Relaxed point defects in Sc4TiN5 (I4/mmm)

Each is one defect in a periodic cell, named by the atoms that it adds and removes. Nearby atoms may have rearranged, and its site needn't be the most stable one. Unless it was free, the lattice is the bulk crystal's, which may come from another functional.

One Sc vacancy (N45Sc35Ti9), relaxed in r2SCAN:
89
Lattice="9.4281 0 0 -4.7141 -4.7141 11.0794 0 -18.8562 22.1587" pbc="T T T"
Sc 1.584 -1.584 2.161
Sc 4.714 -1.589 2.154
Sc 7.844 -1.584 2.161
Sc 0 -3.141 4.42
Sc 3.134 -3.134 4.431
Sc 6.294 -3.134 4.431
Sc 4.714 -4.714 6.649
Sc 1.571 -4.714 6.665
Sc 7.857 -4.714 6.665
N 0 -3.129 6.681
N 3.143 -3.143 6.668
N 6.285 -3.143 6.668
Sc 0 -6.332 8.906
Sc 3.149 -6.279 8.902
Sc 6.279 -6.279 8.902
N -1.569 -4.714 8.986
N 1.569 -4.714 8.986
N 4.714 -4.714 8.972
Ti 1.5 -7.928 10.975
Ti 7.928 -7.928 10.975
N 0 -9.428 11.101
Ti 4.714 -7.827 11.06
N 0 -6.305 11.06
N 3.17 -6.258 11.075
N 6.258 -6.258 11.075
Ti -1.601 -4.714 11.06
Ti 1.601 -4.714 11.06
N 1.568 -10.996 13.193
N 4.714 -10.997 13.163
N 7.86 -10.996 13.193
Sc 3.125 -9.428 13.233
Sc 6.303 -9.428 13.233
N -1.568 -7.86 13.193
N 1.568 -7.86 13.193
N 4.714 -7.859 13.163
Sc 0 -9.428 13.288
N 0 -12.578 15.493
N 3.136 -12.564 15.471
N 6.292 -12.564 15.471
Sc -1.58 -11.008 15.51
Sc 1.58 -11.008 15.51
Sc 4.714 -11.001 15.499
N -3.149 -9.428 15.493
N 0 -9.428 15.498
N 3.149 -9.428 15.493
N 4.714 -14.142 17.597
Sc 0 -12.571 17.744
N -1.571 -10.999 17.747
N 1.571 -10.999 17.747
N 1.585 -14.142 17.76
N 7.843 -14.142 17.76
Sc 3.181 -12.609 17.774
Sc 6.247 -12.609 17.774
N 4.714 -11.013 17.76
Sc -1.618 -14.142 19.985
Sc 1.618 -14.142 19.985
N 3.072 -15.784 20.098
N 6.356 -15.784 20.098
N 0 -15.711 20.065
N 0 -12.573 20.065
N -3.072 -12.5 20.098
N 3.072 -12.5 20.098
N 4.714 -17.265 22.14
Ti 0 -15.743 22.139
Ti 3.214 -15.642 22.055
Ti 6.214 -15.642 22.055
N -1.591 -14.142 22.14
N 1.591 -14.142 22.14
Ti 0 -18.856 22.164
N 1.544 -17.312 22.154
N 7.884 -17.312 22.154
N 0 -18.856 24.237
N 3.145 -18.856 24.242
N 6.283 -18.856 24.242
Sc -1.584 -17.272 24.319
Sc 1.584 -17.272 24.319
Sc 4.714 -17.268 24.312
N -1.578 -20.434 26.551
N 1.578 -20.434 26.551
N 4.714 -20.421 26.573
Sc -3.141 -18.856 26.579
Sc 0 -18.856 26.56
Sc 3.141 -18.856 26.579
Sc 4.714 -20.427 28.823
Sc -1.533 -20.389 28.853
Sc 1.533 -20.389 28.853
Sc -3.149 -22.006 31.061
Sc 0 -21.953 31.065
Sc 3.149 -22.006 31.061

One Ti vacancy (N45Sc36Ti8), relaxed in r2SCAN:
89
Lattice="9.4281 0 0 -4.7141 -4.7141 11.0794 0 -18.8562 22.1587" pbc="T T T"
Ti 3.146 0 0
Ti 6.282 0 0
Sc 1.528 -1.528 2.129
Sc 7.9 -1.528 2.129
Sc 4.714 -1.578 2.174
Sc 0 -3.136 4.421
Sc 3.137 -3.137 4.414
Sc 6.291 -3.137 4.414
Sc 4.714 -4.714 6.648
Sc 1.578 -4.714 6.658
Sc 7.85 -4.714 6.658
N 0 -3.148 6.675
N 3.133 -3.133 6.656
N 6.295 -3.133 6.656
N 4.714 -4.714 8.77
Sc 0 -6.292 8.905
Sc 3.186 -6.242 8.95
Sc 6.242 -6.242 8.95
N -1.575 -4.714 8.995
N 1.575 -4.714 8.995
N 0 -9.428 11.079
N 3.145 -9.428 11.079
N 6.283 -9.428 11.079
Ti -1.577 -7.851 11.079
Ti 1.577 -7.851 11.079
Ti 4.714 -7.86 11.079
N -3.007 -6.422 11.079
N 3.007 -6.422 11.079
N 0 -6.283 11.079
N 1.567 -10.995 13.187
N 4.714 -11.003 13.163
N 7.861 -10.995 13.187
N -1.567 -7.861 13.187
N 1.567 -7.861 13.187
N 4.714 -7.853 13.163
Sc 0 -9.428 13.251
Sc 3.136 -9.428 13.253
Sc 6.292 -9.428 13.253
N 0 -12.576 15.483
N 3.133 -12.561 15.502
N 6.295 -12.561 15.502
Sc -1.577 -11.006 15.493
Sc 1.577 -11.006 15.493
Sc 4.714 -11.006 15.5
N -3.148 -9.428 15.483
N 0 -9.428 15.467
N 3.148 -9.428 15.483
Sc 0 -12.564 17.738
Sc 3.137 -12.565 17.745
Sc 6.291 -12.565 17.745
N -1.581 -11.009 17.736
N 1.581 -11.009 17.736
N 1.566 -14.142 17.755
N 4.714 -14.142 17.771
N 7.862 -14.142 17.755
N 4.714 -10.994 17.755
Sc -1.578 -14.142 19.985
Sc 1.578 -14.142 19.985
Sc 4.714 -14.142 19.987
N 0 -15.717 20.075
N 3.147 -15.709 20.051
N 6.281 -15.709 20.051
N -3.147 -12.575 20.051
N 0 -12.567 20.075
N 3.147 -12.575 20.051
N 4.714 -17.287 22.159
N -1.707 -17.149 22.159
N 1.707 -17.149 22.159
Ti -3.137 -15.719 22.159
Ti 0 -15.71 22.159
Ti 3.137 -15.719 22.159
N 3.139 -18.856 24.243
N 6.289 -18.856 24.243
Sc -1.528 -17.328 24.288
Sc 1.528 -17.328 24.288
Sc 4.714 -17.278 24.333
N 0 -18.856 24.468
N -1.581 -20.437 26.582
N 1.581 -20.437 26.582
N 4.714 -20.423 26.563
Sc -3.136 -18.856 26.58
Sc 0 -18.856 26.59
Sc 3.136 -18.856 26.58
Sc -1.577 -20.434 28.824
Sc 1.577 -20.434 28.824
Sc 4.714 -20.434 28.817
Sc -3.186 -22.042 31.109
Sc 0 -21.992 31.064
Sc 3.186 -22.042 31.109
